Relaxed structures from a DFT study of gaseous GaCl2(OPh); name: dichloro(phenoxo)gallium

They can include metastable forms and fragments. An ion may have rearranged or come apart. Learned potentials proposed many of the starting structures.

The neutral form of GaCl2(OPh) (6 C, 2 Cl, 1 Ga, 5 H and 1 O atoms, singlet), relaxed in ωB97X-D3(BJ):
15
pbc="F F F"
Ga 2.885 0.988 -0.589
Cl 4.248 2.25 -1.581
Cl 3.552 -0.522 0.726
C 0.142 -0.886 -0.53
C -0.92 -1.629 -0.01
C -1.972 -0.992 0.65
C -1.954 0.399 0.79
C -0.895 1.149 0.279
C 0.156 0.504 -0.381
O 1.168 1.272 -0.906
H 0.96 -1.385 -1.057
H -0.924 -2.716 -0.128
H -2.803 -1.575 1.054
H -2.774 0.908 1.305
H -0.869 2.237 0.378

The cation of GaCl2(OPh) (6 C, 2 Cl, 1 Ga, 5 H and 1 O atoms, charge +1, doublet), relaxed in ωB97X-D3(BJ):
15
pbc="F F F"
Ga -1.834 2.649 0.692
Cl -2.78 4.055 -0.492
Cl -1.315 2.542 2.704
C -0.629 -0.935 -1.078
C 0.33 -1.916 -1.071
C 1.471 -1.78 -0.243
C 1.644 -0.639 0.59
C 0.7 0.354 0.603
C -0.468 0.229 -0.234
O -1.393 1.124 -0.286
H -1.525 -0.992 -1.701
H 0.219 -2.802 -1.702
H 2.233 -2.564 -0.241
H 2.534 -0.561 1.219
H 0.813 1.234 1.241

The anion of GaCl2(OPh) (6 C, 2 Cl, 1 Ga, 5 H and 1 O atoms, charge -1, doublet), relaxed in ωB97X-D3(BJ):
15
pbc="F F F"
Ga 1.157 3.129 -0.445
Cl -0.328 3.407 -2.115
Cl 0.138 3.701 1.48
C 1.276 -1.032 -0.07
C 0.464 -2.144 0.15
C -0.918 -1.999 0.316
C -1.466 -0.713 0.258
C -0.665 0.408 0.039
C 0.73 0.27 -0.131
O 1.552 1.295 -0.342
H 2.356 -1.139 -0.201
H 0.918 -3.14 0.192
H -1.556 -2.871 0.488
H -2.545 -0.573 0.386
H -1.112 1.403 -0.004

The neutral form of GaCl(OPh) (6 C, 1 Cl, 1 Ga, 5 H and 1 O atoms, doublet), relaxed in ωB97X-D3(BJ):
14
pbc="F F F"
Ga -2.372 1.99 -1.323
Cl -2.741 3.858 -2.33
C 0.689 0.751 0.864
C 1.256 -0.389 1.431
C 1.002 -1.654 0.893
C 0.175 -1.768 -0.226
C -0.391 -0.632 -0.806
C -0.139 0.633 -0.26
O -0.655 1.77 -0.814
H 0.879 1.745 1.275
H 1.903 -0.288 2.307
H 1.447 -2.545 1.343
H -0.029 -2.751 -0.659
H -1.022 -0.719 -1.696

The cation of GaCl(OPh) (6 C, 1 Cl, 1 Ga, 5 H and 1 O atoms, charge +1, singlet), relaxed in ωB97X-D3(BJ):
14
pbc="F F F"
Ga -0.83 1.493 1.898
Cl -0.804 2.574 3.646
C -0.294 0.965 0.048
C 0.945 0.863 -0.733
C 1.332 -0.355 -1.19
C 0.536 -1.53 -0.919
C -0.604 -1.53 -0.145
C -0.953 -0.302 0.45
O -1.742 -0.138 1.474
H -1.042 1.576 -0.502
H 1.491 1.772 -1.001
H 2.231 -0.461 -1.8
H 0.882 -2.483 -1.332
H -1.148 -2.444 0.104

The anion of GaCl(OPh) (6 C, 1 Cl, 1 Ga, 5 H and 1 O atoms, charge -1, singlet), relaxed in ωB97X-D3(BJ):
14
pbc="F F F"
Ga -3.147 1.128 -0.925
Cl -3.507 3.016 -2.283
C 0.551 0.96 0.72
C 1.464 0.055 1.257
C 1.495 -1.279 0.829
C 0.588 -1.684 -0.156
C -0.327 -0.785 -0.706
C -0.372 0.567 -0.283
O -1.214 1.442 -0.799
H 0.523 2.001 1.055
H 2.165 0.395 2.028
H 2.213 -1.987 1.254
H 0.593 -2.722 -0.507
H -1.025 -1.108 -1.484
